Relaxed structures: Fm-3m TiN(100) on P-62m Pd2Si(10-10)

5 cells of TiN(100) on 2 of Pd2Si(10-10), with [031] along [1-210]; the film is strained by +4.3% and −3.4% in the plane and +0.1% along its normal. The learned potential PET-MAD placed the film on the substrate, for up to three pairs of terminations. DFT then relaxed up to 6 Å on each side of the interface, with the rest of the substrate held and the rest of the film rigid, and the same atoms of each slab alone.

The interface (30 N, 36 Pd, 18 Si and 30 Ti atoms), relaxed in r2SCAN+rVV10:
114
Lattice="0 6.4656 0 -6.9835 0 0 0 0 43.2" pbc="T T F"
Pd -5.238 1.715 7.602
Pd -1.746 1.715 7.602
Si -6.982 3.35 7.664
Si -3.49 3.35 7.664
Pd -6.982 5.903 7.926
Pd -3.49 5.903 7.926
Pd -5.237 4.128 9.103
Pd -1.746 4.128 9.103
Si -5.236 0.089 9.438
Si -1.744 0.089 9.438
Pd -3.492 2.016 9.851
Pd 0 2.016 9.851
Pd -3.491 5.158 11.032
Pd 0 5.158 11.032
Si -5.234 3.237 11.352
Si -1.742 3.237 11.352
Pd -5.238 0.843 11.707
Pd -1.746 0.843 11.707
Si -3.492 0 13.198
Si 0 0 13.198
Pd -3.492 2.544 13.198
Pd 0 2.544 13.198
Pd -5.238 4.753 13.198
Pd -1.746 4.753 13.198
Pd -5.238 0.856 14.681
Pd -1.746 0.856 14.681
Si -5.238 3.233 15.064
Si -1.746 3.233 15.064
Pd -3.492 5.194 15.401
Pd 0 5.194 15.401
Pd -3.492 1.961 16.594
Pd 0 1.961 16.594
Si -5.238 0 16.931
Si -1.746 0 16.931
Pd -5.238 4.089 17.314
Pd -1.746 4.089 17.314
Si -3.476 3.181 18.735
Pd -3.474 5.828 18.744
Pd -5.285 1.515 18.826
Pd -1.7 1.535 18.796
Si -0.008 3.268 18.818
Pd -0.011 5.755 18.821
Pd -5.12 4.083 20.2
Pd -1.845 4.09 20.299
Si -1.675 6.438 20.63
Si -5.282 6.429 20.714
Pd -3.47 1.778 20.98
Pd -0.044 2.065 21.054
Pd -6.856 5.03 22.152
Si -5.164 3.152 22.343
Si -1.855 3.007 22.484
Pd -3.478 4.871 22.478
Pd -1.657 0.561 22.882
Pd -5.334 0.835 22.888
N -1.485 0.061 25.024
Ti -0.796 2.051 25.047
Ti -4.927 3.297 24.997
N -0.06 3.942 25.043
Ti -2.145 4.542 24.964
Ti -3.551 0.679 25.06
N -5.667 1.335 25.053
N -2.929 2.632 25.107
N -4.272 5.227 25.072
Ti -6.412 5.855 25.051
Ti -1.488 0.05 27.137
N -3.573 0.694 27.106
Ti -5.654 1.354 27.137
N -0.787 1.993 27.097
Ti -2.886 2.651 27.137
N -4.972 3.281 27.119
Ti -0.08 3.929 27.145
N -2.176 4.58 27.095
Ti -4.273 5.209 27.136
N -6.373 5.876 27.094
Ti -3.578 0.693 29.232
Ti -0.773 1.99 29.227
Ti -4.987 3.293 29.242
Ti -2.17 4.571 29.241
Ti -6.379 5.869 29.227
N -1.484 0.052 29.252
N -5.671 1.342 29.255
N -2.88 2.638 29.262
N -0.085 3.931 29.263
N -4.272 5.225 29.262
N -3.574 0.696 31.344
N -0.781 1.99 31.344
N -4.971 3.283 31.344
N -2.177 4.576 31.344
N -6.367 5.869 31.344
Ti -1.482 0.051 31.372
Ti -5.672 1.344 31.372
Ti -2.879 2.637 31.372
Ti -0.086 3.93 31.372
Ti -4.276 5.223 31.372
N -1.479 0.048 33.472
Ti -3.575 0.694 33.451
N -5.669 1.341 33.472
Ti -0.782 1.987 33.451
N -2.876 2.634 33.472
Ti -4.972 3.28 33.451
N -0.083 3.928 33.472
Ti -2.178 4.573 33.451
N -4.273 5.221 33.472
Ti -6.368 5.866 33.451
Ti -1.478 0.048 35.448
Ti -5.668 1.341 35.448
Ti -2.874 2.634 35.448
Ti -0.081 3.927 35.448
Ti -4.271 5.22 35.448
N -3.571 0.696 35.629
N -0.778 1.989 35.629
N -4.968 3.282 35.629
N -2.175 4.575 35.629
N -6.365 5.868 35.629

The strained slab of Fm-3m TiN(100) alone (30 N and 30 Ti atoms), relaxed in r2SCAN+rVV10:
60
Lattice="0 6.4656 0 -6.9835 0 0 0 0 24" pbc="T T F"
N -1.472 0.038 6.677
N -5.662 1.332 6.677
N -2.869 2.625 6.677
N -0.075 3.918 6.677
N -4.265 5.211 6.677
Ti -3.567 0.685 6.846
Ti -0.773 1.978 6.846
Ti -4.963 3.271 6.846
Ti -2.17 4.564 6.846
Ti -6.36 5.857 6.846
N -3.567 0.685 8.819
N -0.773 1.978 8.819
N -4.963 3.271 8.819
N -2.17 4.564 8.819
N -6.36 5.857 8.819
Ti -1.472 0.039 8.859
Ti -5.662 1.331 8.859
Ti -2.867 2.624 8.859
Ti -0.076 3.918 8.86
Ti -4.264 5.21 8.859
Ti -3.566 0.685 10.916
Ti -0.773 1.979 10.916
Ti -4.963 3.271 10.916
Ti -2.17 4.564 10.916
Ti -6.36 5.857 10.916
N -1.471 0.039 10.97
N -5.662 1.332 10.97
N -2.868 2.625 10.97
N -0.074 3.918 10.97
N -4.264 5.211 10.97
N -3.564 0.685 13.043
N -0.771 1.978 13.043
N -4.961 3.271 13.043
N -2.168 4.564 13.043
N -6.358 5.857 13.043
Ti -1.473 0.039 13.072
Ti -5.663 1.333 13.072
Ti -2.869 2.626 13.072
Ti -0.076 3.919 13.072
Ti -4.266 5.212 13.072
N -1.47 0.037 15.172
Ti -3.565 0.683 15.151
N -5.66 1.33 15.172
Ti -0.772 1.976 15.151
N -2.866 2.623 15.172
Ti -4.962 3.269 15.151
N -0.073 3.916 15.172
Ti -2.169 4.562 15.151
N -4.263 5.209 15.172
Ti -6.359 5.855 15.151
Ti -1.468 0.036 17.148
Ti -5.658 1.329 17.148
Ti -2.865 2.623 17.148
Ti -0.071 3.916 17.148
Ti -4.262 5.209 17.148
N -3.562 0.684 17.328
N -0.768 1.978 17.328
N -4.959 3.271 17.328
N -2.165 4.564 17.328
N -6.355 5.857 17.328

The interface (30 N, 36 Pd, 18 Si and 30 Ti atoms), relaxed in r2SCAN+rVV10:
114
Lattice="0 6.4656 0 -6.9835 0 0 0 0 43.2" pbc="T T F"
Pd -3.495 4.78 7.566
Pd -0.003 4.78 7.566
Si -5.239 3.169 7.826
Si -1.747 3.169 7.826
Pd -5.24 0.768 8.04
Pd -1.748 0.768 8.04
Pd -3.493 2.493 9.528
Pd -0.001 2.493 9.528
Si -3.494 6.455 9.508
Si -0.002 6.455 9.508
Pd -5.24 4.771 9.695
Pd -1.748 4.771 9.695
Pd -5.239 0.859 11.043
Pd -1.748 0.859 11.043
Si -5.23 3.208 11.467
Si -1.738 3.208 11.467
Pd -3.492 5.247 11.835
Pd -0.001 5.247 11.835
Pd -3.492 1.961 12.959
Pd 0 1.961 12.959
Si -5.238 0 13.295
Si -1.746 0 13.295
Pd -5.238 4.089 13.679
Pd -1.746 4.089 13.679
Pd -5.238 1.52 15.162
Pd -1.746 1.52 15.162
Si -3.492 3.233 15.162
Si 0 3.233 15.162
Pd -3.492 5.777 15.162
Pd 0 5.777 15.162
Pd -5.238 4.089 16.645
Pd -1.746 4.089 16.645
Si -5.238 0 17.028
Si -1.746 0 17.028
Pd -3.492 1.961 17.365
Pd 0 1.961 17.365
Pd -0.009 5.198 18.516
Pd -3.482 5.365 18.47
Si -5.303 3.209 18.833
Si -1.637 3.22 18.858
Pd -5.359 0.865 19.324
Pd -1.603 0.86 19.337
Pd -3.472 2.534 20.519
Pd -5.247 4.777 20.632
Si -3.471 0.025 20.686
Pd -1.727 4.779 20.694
Pd -6.98 2.486 21.032
Si -6.976 6.462 21.032
Pd -5.047 0.816 22.319
Pd -1.927 0.863 22.39
Si -4.996 3.175 22.37
Si -1.912 3.213 22.492
Pd -3.501 5.014 22.834
Pd -6.92 4.714 22.859
N -5.495 1.634 25.047
N -1.273 0.355 25.058
Ti -3.358 0.991 25.059
Ti -0.623 2.283 25.052
N -2.698 2.925 25.134
Ti -4.785 3.588 25.066
N -6.861 4.25 25.053
Ti -1.937 4.872 25.087
N -4.076 5.524 25.058
Ti -6.172 6.225 25.104
N -3.374 0.994 27.12
N -0.589 2.298 27.116
N -4.772 3.587 27.142
N -1.976 4.879 27.133
N -6.168 6.175 27.132
Ti -1.284 0.365 27.174
Ti -5.454 1.659 27.166
Ti -2.683 2.938 27.163
Ti -6.865 4.223 27.172
Ti -4.071 5.513 27.161
N -1.282 0.352 29.289
Ti -3.377 0.999 29.254
N -5.468 1.646 29.286
Ti -0.577 2.287 29.251
N -2.678 2.939 29.29
Ti -4.783 3.589 29.252
N -6.864 4.235 29.279
Ti -1.966 4.877 29.252
N -4.072 5.528 29.281
Ti -6.172 6.178 29.253
Ti -1.281 0.354 31.396
N -3.373 1 31.367
Ti -5.471 1.647 31.396
N -0.58 2.293 31.367
Ti -2.678 2.94 31.396
N -4.77 3.586 31.367
Ti -6.868 4.234 31.396
N -1.976 4.879 31.367
Ti -4.074 5.527 31.396
N -6.166 6.172 31.367
N -1.278 0.352 33.495
Ti -3.374 0.997 33.474
N -5.468 1.645 33.495
Ti -0.58 2.291 33.474
N -2.675 2.938 33.495
Ti -4.77 3.584 33.474
N -6.865 4.231 33.495
Ti -1.977 4.877 33.474
N -4.071 5.524 33.495
Ti -6.167 6.17 33.474
Ti -1.276 0.351 35.471
Ti -5.467 1.644 35.471
Ti -2.673 2.937 35.471
Ti -6.863 4.231 35.471
Ti -4.07 5.524 35.471
N -3.37 0.999 35.652
N -0.577 2.292 35.652
N -4.767 3.586 35.652
N -1.974 4.879 35.652
N -6.164 6.172 35.652

The interface (30 N, 36 Pd, 18 Si and 30 Ti atoms), relaxed in r2SCAN+rVV10:
114
Lattice="0 6.4656 0 -6.9835 0 0 0 0 43.2" pbc="T T F"
Pd -5.242 4.073 7.563
Pd -1.75 4.073 7.563
Si -5.237 6.448 7.982
Si -1.745 6.448 7.982
Pd -3.492 1.794 8.232
Pd -0.001 1.794 8.232
Pd -3.493 5.278 9.398
Pd -0.001 5.278 9.398
Si -5.232 3.245 9.7
Si -1.74 3.245 9.7
Pd -5.239 0.9 10.217
Pd -1.747 0.9 10.217
Pd -5.237 4.751 11.586
Pd -1.746 4.751 11.586
Si -3.492 6.459 11.644
Si 0 6.459 11.644
Pd -3.492 2.581 11.669
Pd 0 2.581 11.669
Pd -5.238 0.856 13.093
Pd -1.746 0.856 13.093
Si -5.238 3.233 13.477
Si -1.746 3.233 13.477
Pd -3.492 5.194 13.813
Pd 0 5.194 13.813
Pd -3.492 1.961 15.007
Pd 0 1.961 15.007
Si -5.238 0 15.343
Si -1.746 0 15.343
Pd -5.238 4.089 15.727
Pd -1.746 4.089 15.727
Pd -5.238 1.52 17.21
Pd -1.746 1.52 17.21
Si -3.492 3.233 17.21
Si 0 3.233 17.21
Pd -3.492 5.777 17.21
Pd 0 5.777 17.21
Pd -5.257 4.077 18.709
Pd -1.724 4.064 18.72
Si -5.174 0.022 19.1
Si -1.792 6.463 19.053
Pd -6.964 1.822 19.432
Pd -3.526 1.936 19.359
Pd -6.954 5.417 20.487
Pd -3.498 5.214 20.615
Si -5.125 3.338 20.97
Si -1.94 3.297 20.952
Pd -1.924 0.927 21.349
Pd -5.03 0.909 21.492
Pd -0.005 2.716 22.269
Si -0.031 0.22 22.521
Pd -3.472 2.729 22.8
Pd -5.281 4.941 22.847
Pd -1.665 4.879 22.802
Si -3.294 0.162 23.132
N -2.969 0.265 24.963
Ti -5.157 0.95 25.088
N -0.154 1.549 25.053
Ti -2.081 2.198 25.11
N -4.334 2.817 25.086
Ti -6.449 3.473 25.104
N -1.518 4.133 25.076
Ti -3.647 4.684 25.102
N -5.708 5.395 25.107
Ti -0.723 6.025 25.154
Ti -2.968 0.258 27.118
N -5.028 0.882 27.141
N -2.218 2.176 27.148
N -3.621 4.769 27.143
Ti -0.117 1.522 27.19
Ti -4.31 2.819 27.19
N -6.423 3.475 27.159
Ti -1.569 4.139 27.196
Ti -5.667 5.391 27.208
N -0.829 6.061 27.174
N -2.934 0.244 29.271
Ti -5.034 0.903 29.258
N -0.137 1.536 29.304
Ti -2.214 2.173 29.26
N -4.321 2.828 29.297
Ti -6.43 3.478 29.277
N -1.534 4.121 29.301
Ti -3.63 4.763 29.258
N -5.717 5.414 29.301
Ti -0.823 6.055 29.259
Ti -2.93 0.243 31.407
N -5.021 0.888 31.378
Ti -0.136 1.536 31.407
N -2.228 2.182 31.378
Ti -4.326 2.829 31.407
N -6.418 3.475 31.378
Ti -1.533 4.122 31.407
N -3.625 4.768 31.378
Ti -5.723 5.415 31.407
N -0.831 6.061 31.378
N -2.927 0.24 33.506
Ti -5.022 0.886 33.485
N -0.133 1.534 33.506
Ti -2.229 2.179 33.485
N -4.323 2.827 33.506
Ti -6.419 3.472 33.485
N -1.53 4.12 33.506
Ti -3.626 4.766 33.485
N -5.72 5.413 33.506
Ti -0.832 6.059 33.485
Ti -2.925 0.24 35.482
Ti -0.132 1.533 35.482
Ti -4.322 2.826 35.482
Ti -1.528 4.119 35.482
Ti -5.718 5.412 35.482
N -5.019 0.888 35.663
N -2.225 2.181 35.663
N -6.416 3.474 35.663
N -3.622 4.767 35.663
N -0.829 6.06 35.663
